Relaxed surfaces of PbBi2Te2S2 (R-3m)

Miller indices refer to the conventional cell with roughly a = 4.2 Å, c = 39.8 Å. A slab's termination, or an adsorbate's site, needn't be the most stable one. Unless it was free, the lattice is the bulk crystal's, which may come from another functional.

A (0001) slab (2 Bi, 1 Pb, 2 S and 2 Te atoms), relaxed in r2SCAN+rVV10:
7
Lattice="4.2424 0 0 -2.1212 3.6741 0 0 0 24.8914" pbc="T T F"
Te 0 0 7.236
Bi 0 2.449 8.996
S 2.121 1.225 10.772
Pb 0 0 12.446
S 0 2.449 14.119
Bi 2.121 1.225 15.896
Te 0 0 17.655
